Relaxed crystal structures

KTaSe3 (P63mc), relaxed in PBE:
{"group": "P6_3mc", "cell": {"a": 7.426, "c": 6.15}, "sites": [["K", "2b", "1/3", "2/3", 0.75], ["Ta", "2a", 0, 0, 0.0522], ["Se", "6c", 0.164, 0.836, 0.2632]]}

KNbSe3 (Cmc21), relaxed in r2SCAN:
{"group": "Cmc2_1", "cell": {"a": 7.356, "b": 12.515, "c": 6.159}, "sites": [["K", "4a", 0, 0.3435, 0.75], ["Nb", "4a", 0, 0.0316, -0.0275], ["Se", "4a", 0, 0.1599, 0.279], ["Se", "8b", 0.2455, -0.09, 0.2402]]}
